Relaxed structures: P21/c Ba2Bi2O5(100) on Pmn21 Cu2MgSiS4(010)

1 cell of Ba2Bi2O5(100) on 1 of Cu2MgSiS4(010), with [001] along [001]; the film is strained by +1.4% and −0.5% in the plane and +0.3% along its normal. The learned potential PET-MAD placed the film on the substrate, for up to three pairs of terminations. DFT then relaxed up to 6 Å on each side of the interface, with the rest of the substrate held and the rest of the film rigid, and the same atoms of each slab alone.

The interface (12 Ba, 12 Bi, 12 Cu, 6 Mg, 30 O, 24 S and 6 Si atoms), relaxed in r2SCAN+rVV10:
102
Lattice="6.1539 0 0 0 7.5068 0 0 0 53.76" pbc="T T F"
S 0.742 1.722 6.882
S 0.742 5.784 6.885
Cu 2.822 1.859 7.601
Cu 2.821 5.642 7.605
S 4.043 7.505 7.791
Si 0.052 0 7.919
Mg 0.133 3.753 8.115
S 3.796 3.752 8.267
S 0.677 0.004 9.995
Mg 3.14 0.002 10.094
Si 3.122 3.755 10.305
S 0.988 3.755 10.408
Cu 0.01 1.832 11.173
Cu 0.008 5.68 11.171
S 3.891 2.024 11.3
S 3.89 5.487 11.298
S 0.801 1.72 13.344
S 0.801 5.787 13.344
Cu 3.069 1.895 13.446
Cu 3.069 5.612 13.446
S 4.064 0 14.261
Si 0.047 0 14.367
Mg 0.06 3.753 14.511
S 3.762 3.753 14.606
S 0.685 0 16.407
Mg 3.137 0 16.502
Si 3.124 3.753 16.646
S 0.987 3.753 16.753
Cu 6.146 1.858 17.567
Cu 6.146 5.648 17.567
S 3.878 2.034 17.67
S 3.878 5.473 17.67
S 0.79 1.763 19.716
Cu 3.079 1.916 19.752
S 0.807 5.866 19.78
Cu 3.089 5.428 19.933
Si 6.099 0.082 20.735
S 3.984 7.446 20.678
Mg 6.05 3.812 20.76
S 3.713 3.59 21.171
Mg 2.902 1.488 22.357
S 0.599 0.336 22.819
S 0.793 3.915 23.174
Cu 5.836 5.833 23.318
Cu 5.587 2.147 23.587
S 3.688 5.937 23.873
Si 2.568 4.225 24.395
S 3.63 2.32 24.64
O 1.92 4.55 25.855
Bi 5.702 5.055 26.419
Bi 2.462 7.048 26.464
O 3.987 6.029 27.575
O 0.773 6.322 27.721
O 2.736 1.076 27.917
O 5.752 3.564 27.852
Ba 5.41 1.05 28.186
Ba 2.464 3.59 28.19
Ba 5.477 4.822 30.135
Ba 2.337 7.461 30.183
O 2.126 4.921 30.496
O 5.21 7.361 30.509
O 0.845 2.252 30.579
O 3.937 2.536 30.569
Bi 5.122 1.407 31.87
Bi 2.049 3.383 31.867
O 3.259 0.523 32.783
O 0.188 4.266 32.789
Bi 4.48 5.159 33.704
Bi 1.404 7.138 33.702
O 1.299 1.192 35.047
O 4.365 3.597 35.045
O 2.608 6.038 35.027
O 5.68 6.259 35.031
Ba 4.145 1.072 35.444
Ba 1.073 3.718 35.439
Ba 4.088 4.824 37.37
Ba 1.01 7.472 37.366
O 5.629 2.282 37.783
O 2.554 2.505 37.774
O 0.782 4.946 37.762
O 3.865 7.349 37.767
Bi 3.752 1.407 39.107
Bi 0.679 3.383 39.105
O 1.889 0.523 40.02
O 4.972 4.266 40.026
Bi 3.111 5.159 40.941
Bi 0.035 7.138 40.939
O 1.227 5.975 42.219
O 6.138 1.156 42.331
O 2.984 3.583 42.268
O 4.282 6.264 42.277
Ba 2.774 1.068 42.718
Ba 5.852 3.688 42.679
Ba 2.804 4.855 44.534
Ba 5.734 7.333 44.663
O 4.293 2.216 44.972
O 5.456 4.836 45.018
O 2.367 7.357 45.027
O 1.328 2.798 45.205
Bi 5.617 3.116 46.309
Bi 2.317 1.326 46.457
O 0.294 0.981 46.857

The strained slab of P21/c Ba2Bi2O5(100) alone (12 Ba, 12 Bi and 30 O atoms), relaxed in r2SCAN+rVV10:
54
Lattice="6.1539 0 0 0 7.5068 0 0 0 34.56" pbc="T T F"
O 1.821 4.763 6.835
Bi 5.942 5.09 7.246
Bi 2.643 6.875 7.396
O 0.774 6.561 8.498
O 2.809 1.097 8.69
O 5.888 3.607 8.664
O 3.97 5.973 8.729
Ba 2.514 3.591 9.038
Ba 5.452 1.116 9.164
Ba 5.468 4.834 10.978
Ba 2.396 7.455 11.009
O 3.958 2.523 11.409
O 2.105 4.92 11.359
O 5.241 7.347 11.423
O 0.862 2.239 11.456
Bi 5.127 1.418 12.745
Bi 2.055 3.393 12.742
O 3.265 0.533 13.658
O 0.194 4.276 13.664
Bi 4.486 5.17 14.579
Bi 1.41 7.148 14.577
O 1.305 1.203 15.922
O 4.371 3.607 15.92
O 2.614 6.049 15.902
O 5.686 6.269 15.906
Ba 4.151 1.082 16.319
Ba 1.078 3.729 16.314
Ba 4.093 4.834 18.245
Ba 1.016 7.483 18.241
O 2.559 2.515 18.649
O 0.788 4.956 18.637
O 3.87 7.36 18.642
O 5.635 2.292 18.658
Bi 3.757 1.418 19.982
Bi 0.685 3.393 19.98
O 1.895 0.533 20.895
O 4.978 4.276 20.901
Bi 3.116 5.17 21.816
Bi 0.04 7.148 21.814
O 2.989 3.593 23.143
O 1.233 5.985 23.094
O 6.143 1.167 23.206
O 4.287 6.274 23.152
Ba 2.78 1.078 23.593
Ba 5.858 3.698 23.554
Ba 2.81 4.865 25.409
Ba 5.739 7.344 25.538
O 4.299 2.227 25.847
O 5.462 4.847 25.893
O 2.373 7.367 25.902
O 1.334 2.808 26.08
Bi 5.622 3.126 27.184
Bi 2.322 1.336 27.332
O 0.299 0.991 27.733
